Relaxed structures from a DFT study of the Al vacancy at the intrinsic stacking fault on (111) in Al (Fm-3m)

They can include metastable forms, forms that only their symmetry keeps from distorting, and reference structures, such as a clean host or a free molecule. Many lattices were held, and may come from another functional. Learned potentials proposed many of the starting structures, and made any amorphous part.

A periodic cell with the fault and a point defect at one site (131 Al atoms), relaxed in r2SCAN:
131
Lattice="8.4618 -4.8854 0 0 9.7708 0 0 0 25.3872" pbc="T T T"
Al 5.641 -3.256 2.284
Al 8.459 -3.255 2.284
Al 4.234 -0.816 2.286
Al 7.051 -0.815 2.284
Al 2.823 1.63 2.284
Al 5.641 1.629 2.284
Al 1.41 4.074 2.286
Al 4.232 4.071 2.284
Al 7.049 4.07 2.286
Al 0.001 6.513 2.284
Al 2.82 6.513 2.284
Al 1.41 8.954 2.284
Al 5.642 -1.629 4.591
Al 8.46 -1.626 4.591
Al 1.41 0.814 4.588
Al 4.234 0.814 4.591
Al 7.051 0.814 4.592
Al 2.823 3.26 4.591
Al 5.64 3.256 4.591
Al 8.46 3.254 4.591
Al 1.41 5.701 4.591
Al 4.231 5.7 4.592
Al 7.048 5.7 4.591
Al 2.822 8.139 4.591
Al 4.232 -2.441 6.902
Al 7.056 -2.445 6.911
Al 2.823 -0.002 6.904
Al 5.64 -0.002 6.902
Al 1.41 2.446 6.904
Al 4.226 2.44 6.911
Al 7.051 2.444 6.902
Al 0.002 4.885 6.902
Al 2.819 4.885 6.902
Al 5.642 4.884 6.902
Al 8.459 4.884 6.904
Al 1.41 7.334 6.911
Al 5.639 -3.255 9.203
Al 1.41 -0.792 9.231
Al 4.221 -0.809 9.212
Al 7.049 -0.813 9.203
Al 0.019 1.617 9.231
Al 2.801 1.617 9.231
Al 5.643 1.63 9.203
Al 1.41 4.06 9.212
Al 4.233 4.072 9.203
Al 7.061 4.077 9.212
Al 0 6.511 9.203
Al 2.82 6.511 9.203
Al 7.073 -4.056 11.508
Al 8.46 -1.655 11.508
Al 5.627 -1.62 11.507
Al 4.209 0.829 11.508
Al 7.051 0.814 11.507
Al 2.823 3.231 11.508
Al 5.656 3.265 11.507
Al 1.41 5.683 11.507
Al 4.231 5.7 11.507
Al 0.024 8.153 11.508
Al 2.797 8.153 11.508
Al 5.635 -3.252 13.825
Al 1.41 -0.806 13.796
Al 4.22 -0.808 13.817
Al 7.044 -0.811 13.825
Al 0.007 1.625 13.796
Al 2.814 1.625 13.796
Al 5.647 1.633 13.825
Al 1.41 4.058 13.817
Al 4.238 4.074 13.825
Al 7.062 4.078 13.817
Al 0.001 6.506 13.825
Al 2.82 6.506 13.825
Al 7.052 -4.071 16.128
Al 2.82 -1.628 16.128
Al 5.639 -1.627 16.135
Al 1.41 0.814 16.134
Al 4.23 0.815 16.128
Al 7.051 0.814 16.14
Al 0 3.256 16.128
Al 2.821 3.256 16.128
Al 5.643 3.258 16.135
Al 1.41 5.697 16.135
Al 4.231 5.7 16.14
Al 0.001 8.143 16.128
Al 4.233 -2.444 18.44
Al 7.049 -2.441 18.436
Al 2.826 -0.003 18.438
Al 5.643 -0.001 18.44
Al 1.41 2.449 18.438
Al 4.234 2.444 18.436
Al 7.05 2.442 18.44
Al 0 4.888 18.44
Al 2.821 4.888 18.44
Al 5.639 4.884 18.44
Al 8.457 4.882 18.438
Al 1.41 7.325 18.436
Al 5.641 -3.256 20.749
Al 8.46 -3.256 20.747
Al 4.233 -0.816 20.749
Al 7.051 -0.815 20.749
Al 2.823 1.63 20.747
Al 5.641 1.629 20.749
Al 1.41 4.074 20.749
Al 4.231 4.071 20.749
Al 7.049 4.07 20.749
Al 0 6.514 20.749
Al 2.82 6.514 20.749
Al 1.41 8.954 20.747
Al 2.822 -1.628 23.055
Al 5.641 -1.628 23.054
Al 1.41 0.814 23.055
Al 4.231 0.813 23.055
Al 7.051 0.814 23.055
Al 0.001 3.258 23.055
Al 2.82 3.258 23.055
Al 5.641 3.257 23.054
Al 8.461 3.257 23.055
Al 1.41 5.7 23.054
Al 4.231 5.7 23.055
Al 7.051 5.699 23.055
Al 4.232 -2.441 25.364
Al 7.051 -2.442 25.363
Al 2.824 -0.002 25.362
Al 5.64 -0.001 25.364
Al 1.41 2.446 25.362
Al 4.231 2.443 25.363
Al 7.051 2.444 25.364
Al 0.001 4.885 25.364
Al 2.819 4.885 25.364
Al 5.642 4.884 25.364
Al 8.459 4.884 25.362
Al 1.41 7.328 25.363

A periodic cell with the fault and a point defect at one site (131 Al atoms), relaxed in r2SCAN:
131
Lattice="8.4618 -4.8854 0 0 9.7708 0 0 0 25.3872" pbc="T T T"
Al 5.641 -3.257 2.286
Al 8.458 -3.257 2.287
Al 4.232 -0.817 2.287
Al 7.052 -0.815 2.286
Al 2.821 1.628 2.285
Al 5.645 1.629 2.287
Al 1.408 4.074 2.287
Al 4.233 4.074 2.287
Al 7.051 4.071 2.286
Al 0 6.514 2.286
Al 2.821 6.515 2.286
Al 1.409 8.953 2.287
Al 2.821 -1.62 4.606
Al 5.645 -1.627 4.593
Al 1.408 0.813 4.597
Al 4.234 0.813 4.597
Al 7.052 0.811 4.593
Al 0.007 3.253 4.606
Al 2.821 3.26 4.597
Al 5.634 3.253 4.606
Al 8.458 3.258 4.593
Al 1.413 5.702 4.593
Al 4.228 5.702 4.593
Al 7.051 5.696 4.593
Al 4.232 -2.441 6.902
Al 7.053 -2.445 6.902
Al 0.004 0.002 6.905
Al 2.821 0.024 6.93
Al 5.637 0.002 6.905
Al 1.431 2.431 6.93
Al 4.211 2.431 6.93
Al 7.05 2.441 6.902
Al 0.002 4.885 6.902
Al 2.821 4.881 6.905
Al 5.639 4.885 6.902
Al 1.409 7.33 6.902
Al 5.641 -3.257 9.193
Al 1.424 -0.785 9.194
Al 4.217 -0.785 9.194
Al 7.054 -0.816 9.195
Al 0.033 1.626 9.194
Al 5.609 1.626 9.194
Al 1.429 4.044 9.194
Al 4.212 4.044 9.194
Al 7.049 4.07 9.195
Al 0 6.514 9.193
Al 2.821 6.517 9.195
Al 2.821 -1.619 11.497
Al 5.645 -1.631 11.5
Al 1.42 0.82 11.465
Al 4.221 0.82 11.465
Al 7.055 0.812 11.5
Al 2.821 3.245 11.465
Al 0.008 3.252 11.497
Al 5.633 3.252 11.497
Al 8.458 3.255 11.5
Al 1.411 5.704 11.5
Al 4.231 5.704 11.5
Al 7.048 5.697 11.5
Al 5.641 -3.257 13.828
Al 1.408 -0.812 13.815
Al 4.233 -0.812 13.815
Al 7.053 -0.815 13.825
Al 0.001 1.625 13.815
Al 2.821 1.628 13.821
Al 5.64 1.625 13.815
Al 1.413 4.072 13.815
Al 4.228 4.072 13.815
Al 7.05 4.07 13.825
Al 0 6.514 13.828
Al 2.821 6.516 13.825
Al 5.643 -1.63 16.141
Al 8.46 -1.627 16.136
Al 1.405 0.811 16.139
Al 4.236 0.811 16.139
Al 7.053 0.813 16.141
Al 2.821 3.263 16.139
Al 5.643 3.258 16.136
Al 8.46 3.256 16.141
Al 1.41 5.702 16.141
Al 4.231 5.702 16.141
Al 7.05 5.699 16.141
Al 2.821 8.14 16.136
Al 7.051 -2.442 18.439
Al 2.821 -0.003 18.439
Al 5.644 -0.001 18.442
Al 8.461 0 18.439
Al 1.408 2.444 18.439
Al 4.233 2.444 18.439
Al 7.052 2.444 18.439
Al 2.821 4.888 18.442
Al 5.642 4.885 18.439
Al 8.459 4.884 18.442
Al 1.411 7.327 18.439
Al 4.23 7.327 18.439
Al 5.641 -3.257 20.752
Al 1.409 -0.814 20.752
Al 4.232 -0.814 20.752
Al 7.052 -0.815 20.75
Al 0 1.628 20.752
Al 2.821 1.628 20.751
Al 5.641 1.628 20.752
Al 1.411 4.072 20.752
Al 4.23 4.072 20.752
Al 7.051 4.071 20.75
Al 0 6.514 20.752
Al 2.821 6.515 20.75
Al 7.052 -4.072 23.058
Al 2.821 -1.629 23.057
Al 5.641 -1.628 23.058
Al 1.408 0.813 23.056
Al 4.233 0.813 23.056
Al 7.051 0.814 23.058
Al 0 3.257 23.057
Al 2.821 3.26 23.056
Al 5.642 3.257 23.057
Al 1.411 5.699 23.058
Al 4.23 5.699 23.058
Al 0 8.143 23.058
Al 4.23 -2.443 25.366
Al 7.052 -2.442 25.366
Al 2.821 -0.003 25.367
Al 5.643 -0.001 25.369
Al 1.407 2.444 25.367
Al 4.234 2.444 25.367
Al 7.051 2.444 25.366
Al 0 4.885 25.366
Al 2.821 4.888 25.369
Al 5.642 4.885 25.366
Al 8.46 4.884 25.369
Al 1.411 7.328 25.366

A periodic cell with the fault and a point defect at one site (131 Al atoms), relaxed in r2SCAN:
131
Lattice="8.4618 -4.8854 0 0 9.7708 0 0 0 25.3872" pbc="T T T"
Al 5.648 -3.261 2.301
Al 1.412 -0.815 2.293
Al 4.232 -0.818 2.288
Al 7.054 -0.812 2.288
Al 0 1.631 2.293
Al 2.813 1.624 2.301
Al 5.638 1.629 2.288
Al 1.408 4.074 2.288
Al 4.23 4.068 2.288
Al 7.049 4.07 2.293
Al 0 6.522 2.301
Al 2.824 6.515 2.288
Al 7.072 -4.083 4.627
Al 2.818 -1.627 4.596
Al 5.644 -1.628 4.593
Al 1.39 0.802 4.627
Al 4.23 0.811 4.593
Al 7.05 0.817 4.593
Al 0 3.254 4.596
Al 2.817 3.257 4.593
Al 5.644 3.258 4.596
Al 1.412 5.702 4.593
Al 4.232 5.697 4.593
Al 0 8.166 4.627
Al 7.068 -2.471 6.894
Al 4.231 -2.443 6.894
Al 2.788 0 6.894
Al 5.641 0 6.896
Al 1.394 2.415 6.894
Al 4.231 2.443 6.894
Al 7.067 2.471 6.894
Al 0 4.886 6.894
Al 2.821 4.885 6.896
Al 5.673 4.885 6.894
Al 1.394 7.356 6.894
Al 5.649 -3.261 9.185
Al 1.392 -0.804 9.152
Al 4.231 -0.812 9.187
Al 7.05 -0.815 9.187
Al 0 1.607 9.152
Al 2.813 1.624 9.185
Al 5.643 1.628 9.187
Al 1.412 4.07 9.187
Al 4.231 4.073 9.187
Al 7.07 4.082 9.152
Al 0 6.522 9.185
Al 2.819 6.513 9.187
Al 7.05 -4.07 11.496
Al 2.813 -1.624 11.485
Al 5.639 -1.627 11.5
Al 1.412 0.815 11.496
Al 4.233 0.815 11.5
Al 7.051 0.812 11.5
Al 0 3.249 11.485
Al 2.822 3.258 11.5
Al 5.648 3.261 11.485
Al 1.41 5.698 11.5
Al 4.229 5.701 11.5
Al 0 8.14 11.496
Al 5.638 -3.255 13.826
Al 1.415 -0.817 13.827
Al 4.232 -0.815 13.827
Al 7.051 -0.813 13.827
Al 0 1.634 13.827
Al 2.823 1.63 13.826
Al 5.64 1.628 13.827
Al 1.411 4.072 13.827
Al 4.23 4.071 13.827
Al 7.046 4.068 13.827
Al 0 6.511 13.826
Al 2.821 6.513 13.827
Al 7.049 -4.07 16.14
Al 2.822 -1.63 16.141
Al 5.64 -1.628 16.139
Al 1.413 0.816 16.14
Al 4.232 0.815 16.139
Al 7.052 0.813 16.139
Al 0 3.259 16.141
Al 2.822 3.257 16.139
Al 5.639 3.256 16.141
Al 1.41 5.699 16.139
Al 4.23 5.701 16.139
Al 0 8.139 16.14
Al 4.231 -2.443 18.441
Al 7.052 -2.442 18.443
Al 0 0 18.442
Al 2.821 -0.001 18.443
Al 5.641 0 18.442
Al 1.41 2.444 18.443
Al 4.231 2.443 18.441
Al 7.05 2.443 18.443
Al 0 4.885 18.441
Al 2.821 4.885 18.442
Al 5.641 4.884 18.443
Al 1.411 7.328 18.443
Al 5.641 -3.257 20.752
Al 1.413 -0.816 20.752
Al 4.23 -0.814 20.753
Al 7.052 -0.815 20.753
Al 0 1.631 20.752
Al 2.821 1.629 20.752
Al 5.642 1.629 20.753
Al 1.41 4.07 20.753
Al 4.232 4.071 20.753
Al 7.049 4.07 20.752
Al 0 6.514 20.752
Al 2.82 6.515 20.753
Al 7.048 -4.069 23.061
Al 2.823 -1.63 23.063
Al 5.641 -1.629 23.06
Al 1.414 0.816 23.061
Al 4.23 0.815 23.06
Al 7.052 0.814 23.06
Al 0 3.26 23.063
Al 2.821 3.256 23.06
Al 5.639 3.255 23.063
Al 1.41 5.7 23.06
Al 4.231 5.7 23.06
Al 0 8.138 23.061
Al 4.232 -2.443 25.367
Al 7.049 -2.44 25.37
Al 0 0 25.368
Al 2.824 0.001 25.37
Al 5.641 0 25.367
Al 1.413 2.445 25.37
Al 4.23 2.442 25.367
Al 7.05 2.439 25.37
Al 0 4.886 25.367
Al 2.821 4.885 25.367
Al 5.638 4.886 25.37
Al 1.412 7.325 25.37

A periodic cell with the fault and a point defect at one site (131 Al atoms), relaxed in r2SCAN:
131
Lattice="8.4618 -4.8854 0 0 9.7708 0 0 0 25.3872" pbc="T T T"
Al 2.821 0.023 0.017
Al 1.43 2.431 0.017
Al 4.211 2.431 0.017
Al 5.641 -3.257 2.281
Al 1.427 -0.785 2.281
Al 4.214 -0.785 2.281
Al 7.052 -0.814 2.281
Al 0.034 1.629 2.281
Al 5.607 1.629 2.281
Al 1.427 4.042 2.281
Al 4.214 4.042 2.281
Al 7.051 4.071 2.281
Al 0 6.514 2.281
Al 2.821 6.514 2.281
Al 1.43 0.826 4.544
Al 4.211 0.826 4.544
Al 2.821 3.234 4.544
Al 7.052 -4.069 4.578
Al 2.821 -1.624 4.575
Al 5.639 -1.629 4.578
Al 7.051 0.816 4.578
Al 0.003 3.255 4.575
Al 5.638 3.255 4.575
Al 1.409 5.698 4.578
Al 4.232 5.698 4.578
Al 0.002 8.142 4.578
Al 7.05 -2.439 6.887
Al 0.007 0.004 6.874
Al 2.821 -0.003 6.881
Al 5.634 0.004 6.874
Al 8.458 -0.001 6.887
Al 1.408 2.444 6.881
Al 4.234 2.444 6.881
Al 7.053 2.446 6.887
Al 2.821 4.877 6.874
Al 5.645 4.885 6.887
Al 1.413 7.325 6.887
Al 4.228 7.325 6.887
Al 5.641 -3.257 9.188
Al 8.458 -3.258 9.186
Al 4.233 -0.817 9.186
Al 7.051 -0.814 9.188
Al 2.821 1.628 9.189
Al 5.645 1.628 9.186
Al 1.409 4.075 9.186
Al 4.232 4.075 9.186
Al 7.052 4.072 9.188
Al 0 6.514 9.188
Al 2.821 6.513 9.188
Al 1.408 8.953 9.186
Al 5.643 -1.629 11.502
Al 8.46 -1.627 11.501
Al 1.406 0.812 11.501
Al 4.235 0.812 11.501
Al 7.052 0.813 11.502
Al 2.821 3.262 11.501
Al 5.643 3.258 11.501
Al 8.46 3.257 11.502
Al 1.411 5.701 11.502
Al 4.23 5.701 11.502
Al 7.051 5.698 11.502
Al 2.821 8.14 11.501
Al 5.641 -3.257 13.83
Al 1.411 -0.814 13.831
Al 4.231 -0.814 13.831
Al 7.051 -0.814 13.829
Al 0 1.629 13.831
Al 2.821 1.628 13.83
Al 5.641 1.629 13.831
Al 1.41 4.071 13.831
Al 4.231 4.071 13.831
Al 7.052 4.071 13.829
Al 0 6.514 13.83
Al 2.821 6.514 13.829
Al 7.052 -4.072 16.147
Al 2.821 -1.629 16.145
Al 5.641 -1.628 16.147
Al 1.408 0.813 16.145
Al 4.233 0.813 16.145
Al 7.051 0.814 16.147
Al 0 3.257 16.145
Al 2.821 3.259 16.145
Al 5.641 3.257 16.145
Al 1.411 5.699 16.147
Al 4.23 5.699 16.147
Al 0 8.143 16.147
Al 4.231 -2.443 18.448
Al 7.052 -2.442 18.448
Al 2.821 -0.004 18.449
Al 1.407 2.445 18.449
Al 4.235 2.445 18.449
Al 7.051 2.443 18.448
Al 0 4.885 18.448
Al 5.641 4.885 18.448
Al 1.411 7.328 18.448
Al 5.644 -0.002 18.451
Al 2.821 4.889 18.451
Al 8.459 4.884 18.451
Al 5.641 -3.257 20.759
Al 8.458 -3.256 20.76
Al 4.232 -0.818 20.76
Al 7.053 -0.815 20.758
Al 2.821 1.628 20.758
Al 5.645 1.629 20.76
Al 1.407 4.074 20.76
Al 4.234 4.074 20.76
Al 7.05 4.07 20.758
Al 0 6.514 20.759
Al 2.821 6.516 20.758
Al 1.409 8.953 20.76
Al 2.821 -1.62 23.077
Al 5.645 -1.627 23.063
Al 1.408 0.813 23.07
Al 4.233 0.813 23.07
Al 7.052 0.811 23.063
Al 0.007 3.253 23.077
Al 2.821 3.259 23.07
Al 5.634 3.253 23.077
Al 8.458 3.258 23.063
Al 1.413 5.702 23.063
Al 4.228 5.702 23.063
Al 7.051 5.696 23.063
Al 4.232 -2.441 25.369
Al 7.052 -2.445 25.369
Al 0.003 0.002 25.372
Al 5.638 0.002 25.372
Al 7.051 2.441 25.369
Al 0.002 4.886 25.369
Al 2.821 4.882 25.372
Al 5.639 4.886 25.369
Al 1.409 7.33 25.369

A periodic cell with the fault and a point defect at one site (131 Al atoms), relaxed in r2SCAN:
131
Lattice="8.4618 -4.8854 0 0 9.7708 0 0 0 25.3872" pbc="T T T"
Al 1.391 -0.803 2.241
Al 0 1.607 2.241
Al 7.07 4.082 2.241
Al 5.645 -3.259 2.272
Al 4.23 -0.812 2.275
Al 7.05 -0.816 2.275
Al 2.817 1.626 2.272
Al 5.643 1.628 2.275
Al 1.412 4.07 2.275
Al 4.231 4.073 2.275
Al 0 6.518 2.272
Al 2.819 6.513 2.275
Al 7.049 -4.07 4.573
Al 2.813 -1.624 4.566
Al 5.638 -1.63 4.578
Al 1.412 0.815 4.573
Al 4.232 0.818 4.578
Al 7.054 0.812 4.578
Al 0 3.248 4.566
Al 2.824 3.256 4.578
Al 5.649 3.261 4.566
Al 1.407 5.697 4.578
Al 4.23 5.703 4.578
Al 0 8.14 4.573
Al 4.23 -2.442 6.888
Al 7.051 -2.439 6.886
Al 0 0 6.889
Al 2.824 -0.001 6.886
Al 5.641 0 6.888
Al 1.411 2.446 6.886
Al 4.232 2.443 6.888
Al 7.049 2.44 6.886
Al 0 4.884 6.888
Al 2.821 4.885 6.888
Al 5.638 4.884 6.886
Al 1.413 7.325 6.886
Al 5.639 -3.256 9.187
Al 1.415 -0.817 9.188
Al 4.231 -0.815 9.189
Al 7.052 -0.814 9.189
Al 0 1.633 9.188
Al 2.823 1.63 9.187
Al 5.641 1.629 9.189
Al 1.41 4.071 9.189
Al 4.231 4.071 9.189
Al 7.047 4.069 9.188
Al 0 6.511 9.187
Al 2.821 6.514 9.189
Al 7.05 -4.07 11.505
Al 2.82 -1.628 11.505
Al 5.642 -1.629 11.504
Al 1.412 0.815 11.505
Al 4.231 0.814 11.504
Al 7.051 0.815 11.504
Al 0 3.256 11.505
Al 2.82 3.257 11.504
Al 5.642 3.257 11.505
Al 1.41 5.7 11.504
Al 4.231 5.699 11.504
Al 0 8.14 11.505
Al 5.642 -3.257 13.833
Al 1.412 -0.815 13.833
Al 4.231 -0.814 13.834
Al 7.051 -0.815 13.834
Al 0 1.63 13.833
Al 2.82 1.628 13.833
Al 5.642 1.629 13.834
Al 1.41 4.071 13.834
Al 4.231 4.072 13.834
Al 7.05 4.07 13.833
Al 0 6.514 13.833
Al 2.82 6.514 13.834
Al 7.047 -4.069 16.15
Al 5.641 -1.629 16.149
Al 1.415 0.817 16.15
Al 4.231 0.815 16.149
Al 7.052 0.814 16.149
Al 2.821 3.257 16.149
Al 1.41 5.699 16.149
Al 4.231 5.7 16.149
Al 0 8.137 16.15
Al 2.823 -1.63 16.151
Al 0 3.26 16.151
Al 5.639 3.256 16.151
Al 4.232 -2.443 18.45
Al 0 0 18.449
Al 4.23 2.442 18.45
Al 0 4.887 18.45
Al 7.049 -2.44 18.452
Al 2.824 0.001 18.452
Al 5.641 0 18.45
Al 1.413 2.445 18.452
Al 7.051 2.439 18.452
Al 2.821 4.885 18.45
Al 5.638 4.886 18.452
Al 1.411 7.324 18.452
Al 5.649 -3.261 20.772
Al 1.412 -0.815 20.765
Al 4.232 -0.818 20.76
Al 7.054 -0.812 20.76
Al 0 1.631 20.765
Al 2.813 1.624 20.772
Al 5.638 1.63 20.76
Al 1.407 4.074 20.76
Al 4.23 4.067 20.76
Al 7.049 4.07 20.765
Al 0 6.522 20.772
Al 2.824 6.515 20.76
Al 7.07 -4.082 23.097
Al 2.817 -1.626 23.066
Al 5.643 -1.628 23.063
Al 1.391 0.803 23.097
Al 4.23 0.812 23.063
Al 7.05 0.816 23.063
Al 0 3.253 23.066
Al 2.819 3.257 23.063
Al 5.645 3.259 23.066
Al 1.412 5.701 23.063
Al 4.231 5.698 23.063
Al 0 8.164 23.097
Al 7.069 -2.473 25.363
Al 4.231 -2.443 25.363
Al 2.786 0 25.363
Al 5.641 0 25.363
Al 1.393 2.413 25.363
Al 4.231 2.443 25.363
Al 7.069 2.473 25.363
Al 0 4.885 25.363
Al 2.821 4.885 25.363
Al 5.676 4.885 25.363
Al 1.393 7.358 25.363
